Relaxed structures from a DFT study of these cases:
- solid Sc(hfac)3; molecular crystal, 6 formula units per primitive cell, hypothetical packing copied from the Mo analogue
- gaseous Sc(hfac)3; 6 formula units per primitive cell, hypothetical packing copied from the Mo analogue

They can include metastable forms, forms that only their symmetry keeps from distorting, and reference structures, such as a clean host or a free molecule. Many lattices were held, and may come from another functional.

The crystal (ScC15H3O6F18), relaxed in rev-vdW-DF2 with the lattice free:
{"group": "P-3", "cell": {"a": 18.509, "c": 11.185}, "sites": [["C", "6g", 0.0016, 0.8379, 0.8638], ["C", "6g", 0.0274, 0.2319, 0.0414], ["C", "6g", 0.0426, 0.8337, 0.7615], ["C", "6g", 0.076, 0.9, 0.68], ["C", "6g", 0.0822, 0.5292, 0.1501], ["C", "6g", 0.1002, 0.2307, 0.576], ["C", "6g", 0.102, 0.5964, 0.622], ["C", "6g", 0.1303, 0.4893, 0.9627], ["C", "6g", 0.1502, 0.5447, 0.058], ["C", "6g", 0.1506, 0.6846, 0.4344], ["C", "6g", 0.1652, 0.6381, 0.5197], ["C", "6g", 0.1703, 0.4345, 0.7823], ["C", "6g", 0.1908, 0.7776, 0.2525], ["C", "6g", 0.1914, 0.5011, 0.8789], ["C", "6g", 0.2066, 0.7227, 0.3402], ["F", "6g", 0.0072, 0.719, 0.9427], ["F", "6g", 0.0084, 0.1997, 0.9293], ["F", "6g", 0.0092, 0.4579, 0.1283], ["F", "6g", 0.0405, 0.2521, 0.5945], ["F", "6g", 0.0469, 0.6244, 0.6296], ["F", "6g", 0.0575, 0.512, 0.6056], ["F", "6g", 0.0662, 0.5937, 0.1484], ["F", "6g", 0.0828, 0.1891, 0.4705], ["F", "6g", 0.0878, 0.3769, 0.7784], ["F", "6g", 0.1075, 0.5245, 0.2623], ["F", "6g", 0.1111, 0.7622, 0.2559], ["F", "6g", 0.112, 0.2823, 0.0463], ["F", "6g", 0.1279, 0.8254, 0.5639], ["F", "6g", 0.1401, 0.3821, 0.281], ["F", "6g", 0.1421, 0.611, 0.7285], ["F", "6g", 0.1806, 0.7871, 0.8066], ["F", "6g", 0.1939, 0.4691, 0.6722], ["F", "6g", 0.2084, 0.7665, 0.1385], ["H", "6g", 0.0528, 0.7812, 0.7486], ["H", "6g", 0.068, 0.4355, 0.9553], ["H", "6g", 0.0958, 0.6914, 0.4417], ["O", "6g", 0.0151, 0.105, 0.1107], ["O", "6g", 0.035, 0.1043, 0.6842], ["O", "6g", 0.2206, 0.609, 0.0794], ["O", "6g", 0.2263, 0.6249, 0.5225], ["O", "6g", 0.2661, 0.5609, 0.8754], ["O", "6g", 0.2724, 0.7192, 0.3197], ["Sc", "2c", 0, 0, 0.2046], ["Sc", "2d", "1/3", "2/3", 0.4148], ["Sc", "2d", "1/3", "2/3", 0.9842]]}

A free molecule (15 C, 18 F, 3 H, 6 O and 1 Sc atoms), relaxed in rev-vdW-DF2:
43
pbc="F F F"
H 2.697 -3.766 0.391
H 0.112 3.2 3.318
H -2.977 0.485 -3.535
F 2.533 -2.762 -3.105
F 3.92 -3.611 -1.627
F 4.101 -1.502 -2.214
F 1.505 -2.672 3.651
F 1.869 -4.502 2.486
F -0.183 -3.772 2.769
F -3.248 2.834 2.02
F -2.186 3.062 3.931
F -3.009 1.107 3.361
F 3.498 1.984 2.656
F 2.408 3.808 3.217
F 3.126 3.549 1.157
F -1.636 3.719 -2.646
F -2.218 2.557 -4.418
F -0.092 2.859 -3.955
F -2.6 -2.983 -2.774
F -4.199 -1.524 -3.16
F -3.888 -2.299 -1.128
O 1.606 -0.991 -1.103
O 0.434 -1.495 1.311
O -1.249 0.974 1.241
O 1.418 1.378 0.849
O -0.371 1.367 -1.65
O -1.456 -1.046 -0.992
C 2.097 -2.867 0.287
C 0.104 2.475 2.509
C -2.243 0.372 -2.742
C 2.233 -2.071 -0.853
C 1.2 -2.509 1.301
C -1.095 1.844 2.153
C 1.285 2.193 1.817
C -1.29 1.373 -2.53
C -2.244 -0.785 -1.954
C 3.216 -2.497 -1.959
C 1.099 -3.384 2.565
C -2.397 2.219 2.886
C 2.592 2.901 2.222
C -1.312 2.639 -3.408
C -3.256 -1.907 -2.259
Sc 0.096 0.047 -0.086

A free molecule (15 C, 18 F, 3 H, 6 O and 1 Sc atoms), relaxed in rev-vdW-DF2:
43
pbc="F F F"
H -3.139 -3.474 -0.778
H 3.759 -0.67 2.503
H -0.438 4.262 -1.691
F -2.73 -1.383 -3.787
F -3.108 -3.45 -3.147
F -1.093 -2.851 -3.784
F -1.842 -3.565 2.692
F -3.615 -4.029 1.48
F -3.532 -2.161 2.634
F 2.233 2.581 3.233
F 3.331 0.94 4.199
F 1.159 1.118 4.475
F 3.101 -3.642 0.475
F 4.754 -2.387 1.198
F 4.062 -2.197 -0.878
F 3.053 2.974 -1.925
F 1.624 4.335 -2.891
F 1.93 2.314 -3.697
F -3.745 2.981 -0.653
F -2.551 4.823 -0.762
F -2.74 3.749 1.145
O -0.98 -1.075 -1.619
O -1.343 -1.353 1.065
O 0.8 0.672 1.748
O 1.594 -1.301 0.044
O 0.964 1.266 -1.27
O -1.432 1.556 -0.014
C -2.433 -2.669 -0.599
C 2.847 -0.541 1.928
C -0.363 3.247 -1.314
C -1.832 -2.018 -1.682
C -2.134 -2.284 0.712
C 1.902 0.411 2.327
C 2.615 -1.339 0.803
C 0.748 2.462 -1.642
C -1.388 2.723 -0.519
C -2.2 -2.439 -3.117
C -2.796 -3.024 1.89
C 2.167 1.267 3.58
C 3.654 -2.402 0.399
C 1.849 3.038 -2.552
C -2.619 3.589 -0.197
Sc -0.091 -0.054 -0.012
